Relaxed surfaces of LaSc2Te4 (Cmcm)

Miller indices refer to the conventional cell with roughly a = 4.3 Å, b = 13.8 Å, c = 14.5 Å. A slab's termination, or an adsorbate's site, needn't be the most stable one. Unless it was free, the lattice is the bulk crystal's, which may come from another functional.

A (130) slab (8 La, 16 Sc and 32 Te atoms), relaxed in r2SCAN+rVV10 with the first 24 atoms held:
56
Lattice="9.3633 0 0 0 14.3643 0 0 0 27.2323" pbc="T T F"
Te 3.373 8.839 11.463
Te 3.373 12.708 11.463
Sc 0.515 8.087 11.708
Sc 0.515 13.459 11.708
Te 7.136 0 12.06
Te 7.136 7.182 12.06
Sc 4.393 0.905 12.412
Sc 4.393 6.277 12.412
Te 1.535 1.657 12.657
Te 1.535 5.525 12.657
Te 5.144 3.591 13.111
La 8.346 3.591 13.186
La 3.028 10.773 14.046
Te 6.23 10.773 14.121
Te 0.476 8.839 14.576
Te 0.476 12.708 14.576
Sc 6.981 8.087 14.821
Sc 6.981 13.459 14.821
Te 4.238 0 15.173
Te 4.238 7.182 15.173
Sc 1.495 0.905 15.525
Sc 1.495 6.277 15.525
Te 8.001 1.657 15.77
Te 8.001 5.525 15.77
Te 2.673 10.773 7.545
Te 6.24 8.819 8.222
La 8.936 10.773 8.183
Te 6.24 12.728 8.222
Te 0.567 7.422 8.793
Sc 3.368 8.26 8.759
Sc 3.368 13.287 8.759
Te 0.567 14.124 8.793
Sc 7.272 0.78 9.43
Te 4.431 1.583 9.414
Te 4.431 5.599 9.414
Sc 7.272 6.402 9.43
Te 8.218 3.591 9.787
La 2.081 3.591 10.2
La 5.893 10.773 10.878
Te 9.087 10.773 11.229
Te 2.287 3.591 16.003
La 5.481 3.591 16.354
La 9.293 10.773 17.033
Te 3.156 10.773 17.445
Sc 4.102 7.962 17.802
Te 6.943 8.765 17.818
Te 6.943 12.781 17.818
Sc 4.102 13.584 17.802
Te 1.443 0.24 18.439
Te 1.443 6.942 18.439
Sc 8.006 1.077 18.473
Sc 8.006 6.105 18.473
Te 5.134 1.637 19.01
La 2.438 3.591 19.05
Te 5.134 5.545 19.01
Te 8.701 3.591 19.687

A (130) slab (8 La, 16 Sc and 32 Te atoms), relaxed in r2SCAN+rVV10 with the first 18 atoms held:
56
Lattice="9.3633 0 0 0 14.3643 0 0 0 28.0924" pbc="T T F"
Te 4.474 3.591 11.985
La 7.676 3.591 12.06
La 2.358 10.773 12.92
Te 5.559 10.773 12.995
Te 9.169 8.839 13.449
Te 9.169 12.708 13.449
Sc 6.311 8.087 13.694
Sc 6.311 13.459 13.694
Te 3.568 0 14.046
Te 3.568 7.182 14.046
Sc 0.825 0.905 14.398
Sc 0.825 6.277 14.398
Te 7.331 1.657 14.643
Te 7.331 5.525 14.643
Te 1.576 3.591 15.098
La 4.778 3.591 15.173
La 8.823 10.773 16.033
Te 2.662 10.773 16.108
Te 0.006 6.958 7.828
Te 3.026 1.489 8.307
Te 4.105 5.636 8.264
Sc 6.93 5.866 8.575
Te 7.712 3.151 8.68
La 1.339 4.142 8.929
Sc 5.008 3.088 9.242
Te 8.311 10.768 9.582
La 5.228 11.234 9.998
Te 2.418 12.645 10.243
Te 2.851 8.941 10.258
Sc 0.001 8.188 10.451
Sc 9.017 13.29 10.756
Te 6.258 14.308 10.78
Te 6.662 6.973 11.082
Sc 3.436 0.767 11.207
Sc 3.782 6.372 11.191
Te 0.699 1.614 11.478
Te 0.934 5.602 11.61
Te 6.202 12.784 16.482
Te 6.437 8.796 16.615
Sc 3.7 7.949 16.886
Sc 3.354 13.554 16.901
Te 0.474 14.155 17.01
Sc 7.482 6.107 17.336
Te 0.878 7.126 17.313
Sc 7.135 1.006 17.642
Te 4.284 1.759 17.835
Te 4.718 5.463 17.849
La 1.908 4.052 18.094
Te 8.188 3.586 18.511
Sc 2.128 10.271 18.85
La 5.797 11.324 19.163
Te 8.787 10.333 19.413
Sc 0.206 13.048 19.517
Te 4.11 8.671 19.785
Te 3.031 12.818 19.828
Te 7.13 14.14 20.264

A (001) slab (2 La, 4 Sc and 8 Te atoms), relaxed in r2SCAN+rVV10 with the first 6 atoms held:
14
Lattice="4.253 0 0 2.1265 6.8537 0 0 0 28.0699" pbc="T T F"
Te 0 0 11.411
Sc 4.253 5.086 12.316
Te 2.126 3.161 13.068
La 4.253 1.653 15.002
Te 4.253 6.112 15.002
Te 2.126 3.161 16.937
Te 2.126 0.922 7.626
La 2.126 5.681 8.511
Te 4.253 3.643 9.68
Sc 2.126 1.784 10.41
Sc 4.253 5.023 17.795
Te 4.253 0.057 18.528
Sc 2.126 1.908 19.404
Te 4.253 3.602 20.36

A (131) slab (8 La, 16 Sc and 32 Te atoms), relaxed in r2SCAN+rVV10 with the first 18 atoms held:
56
Lattice="9.3633 0 0 2.8977 14.6978 0 0 0 27.5634" pbc="T T F"
La 8.346 0.633 11.543
Te 3.373 9.908 11.79
Sc 9.879 10.591 12.188
Te 7.136 11.401 12.724
Sc 4.393 12.211 13.26
Te 10.898 12.893 13.658
La 3.028 7.471 13.905
Te 9.839 5.468 14.013
Te 6.23 7.455 13.978
Sc 6.981 4.681 14.093
Te 4.238 3.722 14.245
Sc 1.495 2.763 14.398
Te 8.001 1.977 14.478
Te 5.144 14.688 14.512
La 8.346 14.672 14.586
Te 9.839 9.249 14.832
Sc 6.981 9.932 15.231
Te 4.238 10.741 15.767
Te 2.659 8.743 7.602
Te 6.343 6.768 7.88
Te 10.073 5.055 8.07
La 8.916 8.842 8.199
Te 8.043 1.333 8.324
Te 4.52 3.297 8.258
Sc 3.494 6.054 8.295
Te 6.189 10.614 8.543
La 1.688 1.937 8.619
Sc 7.332 4.091 8.555
Sc 3.346 11.002 9.237
Te 9.918 11.85 9.466
Sc 7.244 12.644 10.279
Te 4.405 13.575 10.311
La 5.916 8.196 10.833
Sc 9.958 5.3 11.03
Te 3.432 6.113 11.073
Te 9.119 8.033 11.127
Sc 4.437 3.35 11.291
Te 7.212 4.255 11.305
Te 5.14 0.548 11.372
Te 1.584 2.609 11.548
Sc 10.864 11.571 16.403
Te 7.983 12.295 16.629
La 9.434 6.908 16.917
Sc 4.164 3.926 16.985
Te 7.014 4.712 17.147
Sc 8.045 1.983 17.242
Te 3.276 6.736 17.181
Te 1.472 2.826 17.419
La 5.333 14.087 17.608
Te 5.17 1.311 17.657
Te 6.787 8.407 17.832
Te 11.55 13.966 17.83
Sc 4.099 9.47 18.202
Te 10.623 9.778 18.804
Sc 7.92 10.686 18.855
Te 5.401 11.594 19.779

A (023) slab (12 La, 24 Sc and 48 Te atoms), relaxed in r2SCAN+rVV10 with the first 30 atoms held:
84
Lattice="8.506 0 0 2.1265 25.0818 0 0 0 27.4154" pbc="T T F"
Te 2.126 1.505 11.745
Te 6.379 1.505 11.745
Te 4.253 5.045 12.197
Te 8.506 5.045 12.197
Te 2.126 8.573 12.302
Te 6.379 8.573 12.302
Te 2.126 12.879 12.951
Te 6.379 12.879 12.951
Sc 4.253 14.888 13.437
Sc 8.506 14.888 13.437
Sc 4.253 2.436 13.499
Sc 8.506 2.436 13.499
La 4.253 10.536 13.673
La 8.506 10.536 13.673
Te 2.126 16.855 13.708
Te 6.379 16.855 13.708
La 4.253 23.175 13.742
La 8.506 23.175 13.742
Sc 2.126 6.193 13.916
Sc 6.379 6.193 13.916
Sc 4.253 18.823 13.978
Sc 8.506 18.823 13.978
Te 2.126 20.831 14.464
Te 6.379 20.831 14.464
Te 4.253 0.056 15.114
Te 8.506 0.056 15.114
Te 2.126 3.584 15.218
Te 6.379 3.584 15.218
Te 4.253 7.124 15.67
Te 8.506 7.124 15.67
Te 4.245 24.473 8.127
Te 8.514 24.473 8.127
Te 2.127 20.405 8.245
Te 4.253 3.038 8.336
Te 8.506 3.078 8.275
Te 4.251 7.299 8.775
Te 8.508 7.301 8.776
Sc 2.126 9.131 9.578
Sc 6.381 9.125 9.577
Te 4.265 11.185 9.645
Te 8.494 11.186 9.648
Sc 3.98 22.111 9.649
Sc 8.779 22.111 9.649
Sc 4.253 0.557 9.704
Sc 8.506 0.646 9.655
La 2.131 4.876 9.729
La 6.375 4.878 9.728
Sc 2.127 13.119 10.187
Sc 6.379 13.174 10.199
Te 4.184 15.164 10.174
Te 8.575 15.163 10.174
La 2.126 17.797 10.403
La 6.38 17.376 10.754
Te 6.38 23.08 11.205
Te 4.381 19.744 11.301
Te 8.378 19.744 11.301
Te 2.127 23.289 11.392
Te 2.126 10.421 16.023
Te 4.381 13.967 16.115
Te 8.378 13.967 16.115
Te 6.379 10.631 16.21
La 6.379 16.334 16.662
La 2.127 15.913 17.012
Te 4.183 18.548 17.241
Te 8.575 18.547 17.241
Sc 6.38 20.537 17.216
Sc 2.126 20.592 17.228
La 4.257 3.751 17.688
La 8.502 3.753 17.686
Sc 6.379 8.072 17.711
Sc 2.127 7.983 17.761
Sc 3.98 11.599 17.767
Sc 8.779 11.599 17.767
Te 4.265 22.524 17.768
Te 8.494 22.525 17.77
Sc 2.127 24.58 17.838
Sc 6.378 24.586 17.839
Te 2.125 1.328 18.64
Te 6.381 1.33 18.64
Te 2.127 5.551 19.14
Te 6.379 5.591 19.079
Te 2.126 13.306 19.17
Te 4.244 9.238 19.288
Te 8.514 9.238 19.288
